Relaxed structures from a DFT study of an O vacancy near the interface of amorphous HfO2 on amorphous SiO2

They can include metastable forms and reference structures, such as a clean host or a free molecule. Learned potentials proposed many of the starting structures, and made any amorphous part.

A reaction's end (H2Hf40O149Si35, charge +2), relaxed in r2SCAN:
226
Lattice="11 0 0 0 11 0 0 0 24.3671" pbc="T T T"
O 7.048 3.714 0.089
Hf 8.046 7.374 0.126
Si 7.997 2.391 0.193
Hf 3.3 10.771 0.232
O 0.804 8.706 0.515
O 1.212 3.283 0.565
O 7.03 1.275 0.943
Hf 4.348 7.615 0.9
O 9.32 2.821 1.077
Hf 10.627 4.64 1.138
O 6.262 8.028 1.229
O 1.603 0.282 1.275
Hf 10.808 10.348 1.286
O 9.057 8.739 1.382
O 8.737 5.847 1.46
Hf 7.272 10.105 1.473
O 3.978 0.896 1.875
O 3.394 9.272 1.894
O 9.056 0.164 1.97
Hf 2.234 2.124 2.067
O 0.672 5.907 2.281
O 4.202 3.387 2.51
O 3.469 6.713 2.48
Hf 5.672 1.965 2.682
O 5.831 10.802 2.921
O 0.216 1.541 2.965
O 7.394 3.032 2.971
O 0.227 9.155 2.965
Hf 9.266 1.908 3.086
O 9.838 4.159 3.224
Hf 7.921 4.986 3.153
Hf 1.669 7.672 3.194
O 7.566 9.174 3.295
O 1.621 3.547 3.415
Hf 9.362 8.319 3.387
Hf 3.72 10.474 3.502
O 5.994 5.513 3.608
Hf 4.007 5.083 3.657
O 2.571 1.041 3.94
Hf 0.411 5.034 4.311
O 8.355 6.69 4.294
O 8.19 0.625 4.353
O 10.944 7.145 4.397
O 2.753 8.781 4.494
O 5.395 1.701 4.633
O 2.216 6.015 4.608
Hf 6.68 10.145 4.828
Hf 1.123 2.022 4.966
O 9.995 2.35 5.184
O 4.686 10.2 5.224
O 3.888 3.901 5.337
O 9.298 9.128 5.296
O 7.648 4.445 5.441
O 6.176 8.216 5.434
O 4.523 6.306 5.566
Hf 6.58 6.261 5.604
O 0.285 0.199 5.652
O 1.266 3.9 5.836
O 10.192 5.334 6.006
Hf 9.202 0.39 6.068
Hf 4.155 8.376 6.111
Hf 9.842 7.342 6.177
Hf 4.458 2.202 6.311
Hf 9.096 3.66 6.542
O 2.431 1.646 6.621
Hf 2.756 5.167 6.572
O 7.308 10.686 6.69
O 8.078 6.807 7.056
O 8.388 1.874 7.177
O 0.427 8.076 7.185
Hf 0.834 10.125 7.184
O 3.183 7.021 7.444
O 2.767 9.685 7.375
O 4.886 0.57 7.53
O 5.905 2.897 7.599
O 9.825 10.336 7.762
O 5.096 8.744 7.9
O 3.407 3.719 7.966
O 1.219 5.563 8.04
O 0.029 3.062 8.075
O 5.802 5.776 8.132
Hf 6.773 0.998 8.204
Hf 1.846 2.261 8.484
O 8.848 4.307 8.465
O 0.904 0.461 8.683
Hf 1.728 7.449 8.756
Hf 7.753 6.02 8.909
Hf 4.022 10.351 8.927
Hf 5.111 4.016 9.23
Hf 10.833 4.656 9.271
Hf 4.926 7.385 9.352
O 3.333 1.285 9.519
O 9.663 6.459 9.595
O 6.107 10.45 9.564
O 8.433 1.111 9.661
O 3.22 8.506 9.697
O 0.468 8.972 9.659
Hf 10.101 10.853 9.719
O 3.795 5.811 9.937
O 6.968 7.587 9.866
O 5.972 2.201 10.07
O 6.9 4.613 10.207
O 1.402 3.597 10.317
O 1.111 6.346 10.496
Hf 7.99 2.903 10.59
O 9.077 9.298 10.713
O 9.838 3.726 10.938
Hf 10.489 7.785 10.863
O 4.009 3.659 11.027
Hf 7.042 9.397 10.96
O 10.856 0.949 11.131
O 5.158 8.343 11.329
O 3.931 10.603 11.295
Hf 4.221 1.679 11.373
Hf 2.586 5.082 11.407
Hf 0.294 2.646 11.92
H 8.952 6.612 12.19
Si 4.176 9.303 12.213
O 7.185 10.914 12.19
O 2.401 1.916 12.34
O 7.861 2.438 12.464
O 0.205 7.778 12.656
O 5.411 1.752 12.987
O 1.062 4.394 13.005
O 3.557 5.855 13.012
O 7.287 8.196 13.033
O 2.896 8.67 12.991
Si 6.951 1.234 13.084
Si 8.379 7.066 13.487
O 5.163 9.718 13.474
Si 1.9 1.45 13.841
O 0.37 1.929 13.798
H 5.113 3.907 13.839
O 2.054 10.877 13.999
O 7.693 5.8 14.213
Si 0.045 7.59 14.239
Si 6.165 8.691 14.185
O 9.695 4.177 14.267
Si 4.308 6.1 14.378
Si 2.313 9.355 14.366
Si 0.3 4.572 14.469
O 5.408 7.277 14.461
O 9.438 7.752 14.484
O 7.395 0.931 14.607
O 5.069 4.505 14.613
O 0.481 6.15 14.772
O 2.866 2.191 14.895
O 0.953 8.708 14.934
Si 8.456 4.713 15.177
O 7.052 9.396 15.329
O 3.4 9.228 15.553
O 7.255 3.735 15.743
O 0.75 3.868 15.844
O 3.512 6.196 15.771
Si 7.674 10.872 15.776
Si 5.683 3.792 16.103
O 9.233 10.936 16.225
O 4.971 2.379 16.335
Si 3.391 1.953 16.405
O 9.156 5.393 16.442
O 3.064 0.459 16.864
O 0.333 1.434 16.87
Si 3.377 9.894 17.03
O 6.88 0.294 17.108
Si 0.918 2.94 17.155
O 5.133 4.809 17.209
Si 4.229 6.186 17.245
O 2.529 2.895 17.396
Si 10.021 0.662 17.458
O 5.324 7.341 17.464
O 4.808 9.844 17.683
Si 8.954 5.712 18.012
O 2.395 9.032 17.967
O 9.17 1.824 18.238
O 7.621 6.542 18.178
Si 6.19 10.375 18.225
O 3.107 6.438 18.366
O 0.183 3.479 18.496
O 10.211 6.567 18.515
Si 6.466 7.522 18.614
O 7.035 9.034 18.567
O 10.36 10.561 18.593
O 8.729 4.34 18.816
Si 9.712 3.1 19.097
Si 2.617 7.853 19.065
O 5.961 0.255 19.535
O 1.232 7.585 19.772
Si 10.684 7.232 19.905
O 5.932 7.101 20.082
Si 9.892 10.205 20.11
O 3.683 8.366 20.18
O 9.881 8.597 20.247
O 8.416 10.767 20.443
Si 7.018 0.525 20.712
O 9.697 2.852 20.706
O 7.218 2.113 20.796
O 10.471 6.156 21.101
Si 4.749 7.553 21.102
O 10.932 10.91 21.136
Si 8.368 2.861 21.646
O 3.951 6.286 21.707
O 7.831 4.335 22.016
O 6.331 0.008 22.068
O 5.424 8.514 22.238
Si 0.443 0.344 22.599
O 1.002 1.882 22.587
O 1.053 7.508 22.584
O 5.215 4.229 22.671
Si 10.679 6.585 22.654
O 2.605 4.125 22.781
Si 3.891 5.148 22.879
O 1.744 10.294 22.937
Si 6.133 9.747 23.023
O 8.537 2.048 23.056
Si 6.7 4.643 23.15
O 9.444 7.463 23.147
Si 1.978 2.815 23.506
O 6.779 6.181 23.549
Si 1.614 8.68 23.509
O 10.803 5.344 23.694
O 10.437 0.027 23.794
O 3.203 8.627 23.842
O 7.511 9.36 23.788
O 3.098 1.803 24.112
O 3.949 5.933 24.286
O 5.261 10.256 24.315

A reaction's end (H2Hf40O149Si35, charge +2), relaxed in r2SCAN:
226
Lattice="11 0 0 0 11 0 0 0 24.3671" pbc="T T T"
O 7.036 3.708 0.106
Hf 8.045 7.372 0.117
Si 7.994 2.389 0.201
Hf 3.296 10.756 0.23
O 0.804 8.689 0.508
O 1.213 3.277 0.561
O 7.027 1.264 0.942
Hf 4.352 7.601 0.893
O 9.316 2.819 1.087
Hf 10.628 4.631 1.128
O 6.263 8.03 1.239
O 1.598 0.268 1.278
Hf 10.803 10.331 1.272
O 8.741 5.832 1.439
O 9.052 8.73 1.378
Hf 7.263 10.09 1.467
O 3.972 0.88 1.874
O 3.385 9.254 1.891
O 9.057 0.153 1.965
Hf 2.231 2.113 2.059
O 0.666 5.899 2.278
O 4.197 3.368 2.502
O 3.464 6.698 2.471
Hf 5.668 1.948 2.674
O 5.821 10.785 2.913
O 0.214 1.537 2.966
O 7.389 3.014 2.969
O 0.224 9.141 2.958
Hf 9.263 1.893 3.083
Hf 7.915 4.969 3.119
O 9.831 4.152 3.224
Hf 1.665 7.659 3.182
O 7.57 9.173 3.297
O 1.622 3.542 3.409
Hf 9.36 8.31 3.383
Hf 3.708 10.46 3.496
Hf 3.996 5.066 3.644
O 5.986 5.5 3.578
O 2.567 1.032 3.939
Hf 0.404 5.023 4.304
O 8.345 6.674 4.266
O 8.184 0.61 4.352
O 10.939 7.133 4.398
O 2.742 8.764 4.491
O 5.396 1.676 4.626
O 2.212 5.998 4.601
Hf 6.665 10.142 4.82
Hf 1.112 2.007 4.957
O 9.984 2.334 5.178
O 4.67 10.188 5.221
O 3.883 3.879 5.327
O 9.301 9.108 5.297
O 7.629 4.432 5.424
O 6.162 8.211 5.418
O 4.521 6.288 5.55
O 0.272 0.185 5.645
Hf 6.575 6.255 5.558
O 1.256 3.885 5.831
O 10.181 5.316 6
Hf 9.19 0.372 6.068
Hf 4.146 8.358 6.101
Hf 9.835 7.324 6.175
Hf 4.444 2.174 6.296
Hf 9.072 3.644 6.518
O 2.415 1.619 6.613
Hf 2.751 5.137 6.558
O 7.297 10.667 6.686
O 8.056 6.791 7.032
O 8.374 1.859 7.172
O 0.418 8.05 7.197
Hf 0.826 10.103 7.168
O 3.159 6.998 7.418
O 2.757 9.667 7.367
O 4.873 0.546 7.525
O 5.889 2.876 7.579
O 9.817 10.301 7.756
O 5.077 8.713 7.902
O 3.392 3.687 7.953
O 0.01 3.021 8.06
O 1.217 5.52 8.057
O 5.774 5.755 8.134
Hf 6.754 0.984 8.199
O 8.84 4.303 8.438
Hf 1.836 2.23 8.478
O 0.887 0.423 8.684
Hf 1.723 7.397 8.75
Hf 7.719 5.992 8.877
Hf 4.007 10.329 8.922
Hf 5.091 3.985 9.219
Hf 10.812 4.603 9.253
Hf 4.907 7.355 9.354
O 3.317 1.259 9.506
O 9.656 6.459 9.55
O 6.086 10.433 9.567
O 8.422 1.085 9.652
O 3.191 8.474 9.694
O 0.446 8.911 9.676
Hf 10.073 10.837 9.71
O 3.748 5.793 9.918
O 6.958 7.554 9.862
O 5.957 2.179 10.044
O 6.885 4.59 10.184
O 1.374 3.548 10.304
O 1.077 6.328 10.534
Hf 7.947 2.875 10.594
O 9.076 9.246 10.703
Hf 10.452 7.735 10.819
O 9.809 3.692 10.917
Hf 7.033 9.369 10.949
O 3.998 3.635 11.009
O 10.843 0.893 11.139
O 5.138 8.324 11.316
O 3.872 10.57 11.262
Hf 4.178 1.66 11.384
Hf 2.59 5.042 11.427
Hf 0.264 2.612 11.903
H 9.053 6.641 12.203
Si 4.18 9.304 12.196
O 7.292 10.86 12.175
O 2.363 1.886 12.352
O 7.816 2.41 12.453
H 1.469 8.069 12.551
O 0.499 7.849 12.665
O 5.391 1.538 12.914
O 0.999 4.369 12.986
O 3.439 5.931 12.99
O 7.291 8.2 12.984
O 2.883 8.713 13.03
Si 6.955 1.165 13.062
O 5.172 9.726 13.434
Si 8.424 7.144 13.472
O 0.322 1.922 13.792
Si 1.855 1.455 13.866
O 1.989 10.875 14.053
Si 6.145 8.662 14.154
O 9.628 4.143 14.259
O 7.786 5.929 14.268
Si 0.125 7.611 14.296
O 9.55 7.959 14.294
Si 0.229 4.519 14.446
Si 4.298 6.033 14.351
O 5.361 7.285 14.364
Si 2.4 9.407 14.471
O 7.404 0.897 14.585
O 5.049 4.609 14.574
O 0.371 6.121 14.723
O 2.798 2.2 14.914
O 1.085 8.643 15.023
Si 8.423 4.728 15.196
O 7.054 9.354 15.293
O 3.51 9.337 15.617
O 7.2 3.811 15.731
O 3.445 6.318 15.714
O 0.699 3.862 15.829
Si 7.63 10.846 15.767
Si 5.582 3.926 15.959
O 4.939 2.475 16.29
O 9.172 10.918 16.274
Si 3.391 2.025 16.411
O 9.178 5.373 16.455
O 3.102 0.528 16.912
O 0.286 1.436 16.878
O 6.751 0.265 17.039
Si 3.38 9.969 17.121
Si 0.879 2.946 17.151
O 5.055 4.867 17.184
Si 4.182 6.246 17.175
O 2.483 2.934 17.398
O 5.288 7.409 17.396
Si 9.979 0.666 17.482
O 4.727 9.862 17.921
Si 8.904 5.712 18.012
O 2.327 9.091 17.963
O 7.562 6.538 18.116
O 9.129 1.824 18.268
O 3.078 6.509 18.323
Si 6.177 10.393 18.253
O 0.134 3.497 18.48
O 10.141 6.591 18.523
O 7.041 9.049 18.531
Si 6.425 7.546 18.55
O 10.336 10.563 18.609
O 8.684 4.353 18.842
Si 2.571 7.891 19.047
Si 9.675 3.115 19.103
O 6.037 0.316 19.537
O 1.184 7.601 19.744
Si 10.645 7.24 19.905
O 5.881 7.142 20.022
Si 9.894 10.208 20.133
O 3.61 8.38 20.202
O 9.85 8.602 20.279
O 8.444 10.798 20.514
Si 7.045 0.56 20.749
O 9.702 2.876 20.716
O 7.222 2.149 20.845
O 10.461 6.151 21.096
Si 4.717 7.569 21.071
O 10.972 10.897 21.131
Si 8.388 2.89 21.672
O 3.959 6.284 21.697
O 6.324 0.022 22.081
O 7.857 4.363 22.06
O 5.415 8.522 22.209
Si 0.458 0.337 22.596
O 1.011 1.876 22.587
Si 10.683 6.574 22.645
O 1.055 7.499 22.573
O 5.222 4.225 22.667
O 2.613 4.117 22.775
Si 3.896 5.146 22.865
O 1.756 10.286 22.946
Si 6.124 9.743 23.009
O 8.558 2.062 23.074
O 9.448 7.449 23.149
Si 6.696 4.645 23.168
Si 1.985 2.811 23.504
Si 1.618 8.665 23.503
O 6.752 6.182 23.577
O 10.814 5.333 23.685
O 10.443 0.015 23.783
O 3.206 8.61 23.84
O 7.502 9.348 23.777
O 3.096 1.797 24.123
O 3.944 5.925 24.278
O 5.255 10.239 24.313

A reaction's end (H2Hf40O149Si35, charge +2), relaxed in r2SCAN:
226
Lattice="11 0 0 0 11 0 0 0 24.3671" pbc="T T T"
O 7.02 3.695 0.091
Hf 8.03 7.362 0.095
Si 7.965 2.367 0.181
Hf 3.271 10.763 0.216
O 0.75 8.694 0.474
O 1.179 3.255 0.559
O 7.001 1.254 0.945
Hf 4.328 7.615 0.88
O 9.299 2.797 1.05
Hf 10.61 4.638 1.11
O 6.246 8.022 1.221
O 1.574 0.268 1.256
Hf 10.781 10.331 1.26
O 8.729 5.818 1.411
O 9.026 8.718 1.374
Hf 7.246 10.084 1.465
O 3.953 0.883 1.86
O 3.354 9.254 1.891
O 9.037 0.147 1.965
Hf 2.207 2.104 2.059
O 0.661 5.896 2.263
O 4.197 3.376 2.5
O 3.464 6.709 2.466
Hf 5.659 1.953 2.67
O 0.223 9.148 2.942
O 5.803 10.791 2.913
O 0.206 1.528 2.965
O 7.382 3.02 2.954
Hf 9.259 1.898 3.071
Hf 7.912 4.974 3.108
O 9.829 4.149 3.199
Hf 1.672 7.671 3.186
O 7.56 9.194 3.305
O 1.614 3.533 3.403
Hf 9.354 8.333 3.386
Hf 3.701 10.46 3.496
Hf 4.011 5.079 3.633
O 5.991 5.521 3.567
O 2.555 1.027 3.929
O 8.345 6.691 4.243
Hf 0.411 5.024 4.287
O 8.193 0.629 4.361
O 10.946 7.145 4.387
O 2.754 8.768 4.495
O 5.419 1.69 4.635
O 2.219 6.006 4.589
Hf 6.661 10.18 4.826
Hf 1.122 2.018 4.967
O 9.996 2.35 5.171
O 4.663 10.22 5.233
O 3.914 3.903 5.325
O 9.309 9.126 5.305
O 7.626 4.451 5.407
O 6.171 8.245 5.425
O 4.534 6.32 5.543
Hf 6.592 6.287 5.551
O 0.289 0.209 5.704
O 1.285 3.897 5.819
O 10.187 5.326 5.968
Hf 9.203 0.39 6.082
Hf 4.166 8.39 6.119
Hf 9.864 7.342 6.17
Hf 4.489 2.212 6.313
Hf 9.072 3.667 6.502
Hf 2.777 5.177 6.545
O 2.459 1.642 6.609
O 7.303 10.7 6.693
O 8.077 6.819 7.02
O 8.399 1.882 7.186
O 0.423 8.104 7.191
Hf 0.82 10.152 7.255
O 3.214 7.021 7.441
O 2.75 9.687 7.426
O 4.897 0.584 7.557
O 5.921 2.905 7.62
O 9.808 10.365 7.814
O 5.105 8.766 7.907
O 0.058 3.068 8.049
O 3.425 3.74 7.959
O 1.22 5.595 7.976
O 5.807 5.787 8.148
Hf 6.789 1.003 8.221
O 8.89 4.368 8.397
Hf 1.881 2.278 8.454
Hf 1.754 7.475 8.732
O 0.885 0.505 8.756
Hf 7.759 6.03 8.879
Hf 4.046 10.364 8.96
Hf 10.855 4.684 9.199
Hf 5.111 4.034 9.258
Hf 4.951 7.401 9.363
O 3.329 1.303 9.537
O 9.686 6.489 9.559
O 6.149 10.453 9.584
O 8.445 1.133 9.69
O 3.237 8.505 9.709
O 0.49 8.988 9.668
Hf 10.101 10.876 9.777
O 6.991 7.59 9.874
O 3.845 5.817 9.957
O 5.96 2.216 10.106
O 6.934 4.612 10.186
O 1.425 3.6 10.269
O 1.142 6.342 10.432
Hf 7.957 2.892 10.649
O 9.11 9.28 10.738
Hf 10.515 7.765 10.846
O 9.845 3.719 10.88
Hf 7.064 9.386 10.991
O 3.98 3.68 11.072
O 10.794 0.928 11.288
O 5.162 8.353 11.345
O 3.985 10.623 11.269
Hf 4.208 1.704 11.415
Hf 2.632 5.161 11.462
Hf 0.344 2.701 11.769
H 8.933 6.582 12.107
Si 4.204 9.345 12.23
O 7.316 10.873 12.235
O 2.354 1.846 12.412
O 7.821 2.434 12.507
O 0.296 7.534 12.628
O 1.037 4.414 12.933
O 5.404 1.561 12.962
O 7.305 8.151 13.032
O 2.83 8.883 12.959
Si 6.965 1.18 13.117
O 3.502 6 13.051
Si 8.372 6.982 13.428
O 5.214 9.707 13.48
Si 1.803 1.443 13.902
O 0.396 2.318 13.916
O 1.449 10.887 13.978
O 7.679 5.736 14.15
Si 0.094 7.429 14.195
Si 6.203 8.67 14.206
O 9.644 4.109 14.289
Si 2.141 9.473 14.318
Si 0.278 4.048 14.399
Si 4.339 6.061 14.427
O 9.501 7.567 14.425
O 5.396 7.315 14.539
O 7.407 0.929 14.65
O 5.049 4.61 14.639
O 0.577 5.966 14.83
O 0.993 8.515 14.933
O 2.821 1.923 15.019
Si 8.406 4.69 15.184
O 7.163 9.38 15.297
H 1.313 6.028 15.467
O 3.25 9.625 15.453
O 7.215 3.767 15.79
O 3.423 6.281 15.785
Si 7.78 10.847 15.77
O 0.733 3.841 15.941
Si 5.598 3.877 15.993
O 9.368 10.957 16.131
O 4.987 2.403 16.288
O 9.144 5.421 16.408
Si 3.455 1.946 16.519
O 0.434 1.391 16.937
Si 3.449 9.975 17.014
O 7.118 0.199 17.19
O 3.19 0.542 17.241
O 5.026 4.772 17.236
Si 0.975 2.909 17.251
Si 4.136 6.134 17.27
O 4.993 9.799 17.305
Si 10.069 0.642 17.443
O 2.585 2.971 17.422
O 5.21 7.29 17.593
O 2.547 9.004 17.916
Si 8.932 5.705 17.983
O 9.22 1.823 18.19
O 7.552 6.453 18.166
Si 6.236 10.284 18.165
O 2.977 6.376 18.373
O 10.165 6.608 18.48
O 0.237 3.427 18.593
O 6.98 8.93 18.642
O 10.32 10.516 18.575
Si 6.411 7.419 18.673
O 8.783 4.33 18.796
Si 2.613 7.837 19.044
Si 9.724 3.073 19.104
O 5.871 0.165 19.455
O 1.177 7.72 19.702
Si 10.654 7.263 19.871
Si 9.824 10.193 20.093
O 5.934 6.994 20.162
O 3.693 8.306 20.167
O 9.806 8.589 20.26
O 8.343 10.763 20.383
Si 6.916 0.474 20.644
O 9.614 2.788 20.7
O 7.112 2.063 20.763
O 10.492 6.157 21.051
Si 4.725 7.49 21.125
O 10.856 10.909 21.121
Si 8.271 2.8 21.617
O 3.884 6.249 21.718
O 7.758 4.283 21.993
O 6.245 10.936 22.003
O 5.38 8.448 22.277
O 1.04 7.502 22.549
Si 0.394 0.335 22.576
O 0.958 1.871 22.568
Si 10.675 6.567 22.614
O 5.167 4.203 22.696
O 2.558 4.107 22.785
Si 3.843 5.123 22.894
O 1.699 10.288 22.905
O 8.448 1.998 23.033
Si 6.094 9.711 23.009
Si 6.66 4.615 23.149
O 9.425 7.427 23.113
Si 1.936 2.791 23.495
O 6.757 6.154 23.545
Si 1.578 8.678 23.479
O 10.807 5.329 23.658
O 10.397 0.025 23.78
O 3.163 8.632 23.835
O 7.486 9.348 23.764
O 3.065 1.781 24.087
O 3.91 5.923 24.292
O 5.234 10.233 24.307

A reaction's end (H2Hf40O149Si35, charge +2), relaxed in r2SCAN:
226
Lattice="11 0 0 0 11 0 0 0 24.3671" pbc="T T T"
O 7.043 3.674 0.109
Hf 8.048 7.355 0.094
Si 8.005 2.352 0.183
Hf 3.268 10.743 0.238
O 0.783 8.654 0.458
O 1.207 3.272 0.573
O 7.042 1.224 0.931
Hf 4.349 7.603 0.902
O 9.335 2.797 1.053
Hf 10.627 4.65 1.119
O 6.271 8.011 1.25
Hf 10.797 10.267 1.225
O 1.566 0.256 1.294
O 8.745 5.771 1.347
O 9.054 8.695 1.394
Hf 7.293 10.075 1.478
O 3.96 0.853 1.868
O 3.353 9.23 1.915
O 9.106 0.154 1.97
Hf 2.239 2.122 2.068
O 0.631 5.94 2.302
O 4.207 3.331 2.453
O 3.46 6.687 2.475
Hf 5.687 1.924 2.625
O 7.415 2.971 2.934
O 0.248 9.124 2.943
O 5.835 10.781 2.893
O 0.283 1.66 3.003
Hf 7.885 4.94 3.023
Hf 9.312 1.906 3.076
O 9.833 4.169 3.208
Hf 1.708 7.674 3.21
O 7.631 9.233 3.331
O 1.758 3.639 3.418
Hf 9.394 8.314 3.424
O 5.939 5.463 3.504
Hf 3.705 10.465 3.509
Hf 3.923 4.996 3.614
O 2.611 1.073 3.964
O 8.308 6.667 4.102
Hf 0.402 5.067 4.313
O 8.256 0.632 4.37
O 10.961 7.165 4.484
O 2.745 8.8 4.523
O 5.457 1.685 4.597
O 2.225 6.034 4.617
Hf 6.688 10.208 4.821
Hf 1.159 2.072 4.986
O 10.029 2.378 5.183
O 4.691 10.231 5.214
O 7.601 4.452 5.341
O 3.914 3.922 5.354
Hf 6.592 6.324 5.396
O 6.181 8.274 5.37
O 9.361 9.082 5.358
O 0.339 0.229 5.65
O 4.559 6.329 5.618
O 1.276 3.949 5.851
O 10.17 5.345 5.995
Hf 9.269 0.398 6.087
Hf 4.173 8.4 6.143
Hf 4.49 2.186 6.251
Hf 9.914 7.359 6.292
Hf 9.026 3.689 6.45
O 2.469 1.685 6.629
Hf 2.774 5.215 6.605
O 7.378 10.664 6.689
O 8.009 6.769 6.969
Hf 0.947 10.113 7.144
O 8.43 1.882 7.171
O 0.476 8.098 7.325
O 2.89 9.799 7.274
O 4.957 0.588 7.486
O 5.953 2.881 7.539
O 3.109 7.085 7.465
O 9.926 10.36 7.78
O 5.131 8.718 7.92
O 3.413 3.763 7.983
O 0.05 2.99 8.109
O 1.219 5.558 8.14
Hf 6.84 0.972 8.179
O 5.65 5.76 8.332
O 8.883 4.364 8.35
Hf 1.881 2.266 8.507
O 1.062 0.361 8.719
Hf 7.678 5.995 8.833
Hf 4.056 10.43 8.903
Hf 1.781 7.376 9.004
Hf 5.17 3.887 9.168
Hf 10.798 4.605 9.236
O 9.62 6.523 9.447
Hf 4.888 7.423 9.397
O 3.43 1.378 9.505
O 6.147 10.444 9.516
O 8.477 1.025 9.659
O 3.217 8.683 9.668
Hf 10.202 10.776 9.741
O 6.973 7.553 9.88
O 0.452 8.861 9.898
O 3.382 6.155 10.019
O 6.011 2.138 10.058
O 6.972 4.488 10.093
O 1.384 3.597 10.337
Hf 7.999 2.786 10.615
O 9.068 9.274 10.711
O 0.898 6.315 10.753
O 9.796 3.738 10.917
O 4.062 3.78 10.945
Hf 10.308 7.635 10.888
Hf 7.056 9.423 10.924
O 10.876 0.992 11.094
O 5.199 8.391 11.329
O 4.011 10.691 11.266
Hf 4.213 1.771 11.41
Hf 2.565 5.09 11.512
H 7.892 6.045 11.7
Hf 0.264 2.688 11.922
H 8.489 5.633 11.874
Si 4.208 9.376 12.171
O 7.219 10.866 12.222
O 2.396 2.031 12.334
O 7.876 2.38 12.49
O 2.868 8.722 12.805
O 5.409 1.652 12.952
O 9.912 7.286 12.97
Si 6.946 1.188 13.111
O 1.019 4.413 13.06
O 3.494 5.908 13.06
O 7.389 8.241 13.163
O 5.128 9.733 13.494
Si 1.896 1.504 13.826
O 0.349 1.915 13.778
Si 8.479 7.314 13.918
O 2.119 10.931 13.884
Si 6.121 8.7 14.217
Si 2.25 9.38 14.164
O 9.685 4.156 14.301
O 7.836 5.916 14.329
O 0.763 8.773 14.323
Si 4.34 6.019 14.423
O 5.374 7.302 14.449
Si 0.276 4.561 14.527
Si 10.797 7.546 14.469
O 7.357 0.923 14.643
O 5.118 4.604 14.626
O 0.46 6.17 14.841
O 2.814 2.243 14.898
Si 8.455 4.69 15.24
O 9.368 7.902 15.165
O 6.991 9.418 15.375
O 3.121 9.136 15.485
O 7.237 3.761 15.767
O 3.474 6.233 15.787
Si 7.663 10.877 15.813
O 0.752 3.87 15.892
Si 5.613 3.861 15.991
O 9.242 10.949 16.192
O 4.969 2.393 16.271
Si 3.409 1.962 16.378
O 9.231 5.284 16.51
O 3.057 0.44 16.759
O 0.331 1.423 16.882
Si 3.343 9.871 16.922
O 6.955 0.283 17.194
Si 0.933 2.917 17.191
O 5.063 4.753 17.247
Si 4.172 6.123 17.257
Si 9.997 0.675 17.448
O 2.539 2.849 17.421
O 4.857 9.828 17.381
O 5.257 7.289 17.53
Si 8.965 5.701 18.044
O 2.454 9.05 17.979
O 7.614 6.52 18.121
O 9.156 1.853 18.212
Si 6.136 10.319 18.181
O 3.036 6.407 18.376
O 0.197 3.448 18.539
O 10.207 6.605 18.505
Si 6.437 7.45 18.625
O 6.949 8.981 18.59
O 10.305 10.56 18.58
O 8.762 4.371 18.919
Si 9.711 3.09 19.117
Si 2.627 7.845 19.06
O 5.839 0.161 19.514
O 1.219 7.671 19.765
Si 10.684 7.261 19.896
O 5.966 7.014 20.116
Si 9.833 10.204 20.095
O 3.723 8.319 20.168
O 9.844 8.599 20.258
O 8.342 10.744 20.405
Si 6.923 0.471 20.669
O 9.652 2.768 20.713
O 7.141 2.058 20.775
O 10.484 6.155 21.071
Si 4.768 7.493 21.104
O 10.877 10.916 21.117
Si 8.306 2.789 21.625
O 3.944 6.243 21.71
O 7.794 4.269 22.015
O 6.27 10.956 22.047
O 5.426 8.448 22.26
O 1.076 7.482 22.538
Si 0.418 0.328 22.572
O 0.983 1.865 22.588
Si 10.7 6.564 22.626
O 5.196 4.188 22.711
O 2.593 4.101 22.792
Si 3.879 5.121 22.892
O 1.724 10.276 22.91
O 8.489 1.986 23.041
Si 6.107 9.71 23.024
O 9.463 7.437 23.137
Si 6.688 4.599 23.163
Si 1.958 2.793 23.51
Si 1.616 8.656 23.465
O 6.779 6.141 23.552
O 10.845 5.328 23.669
O 3.194 8.617 23.842
O 7.499 9.344 23.785
O 10.415 10.998 23.766
O 3.07 1.774 24.123
O 3.939 5.924 24.291
O 5.231 10.211 24.319
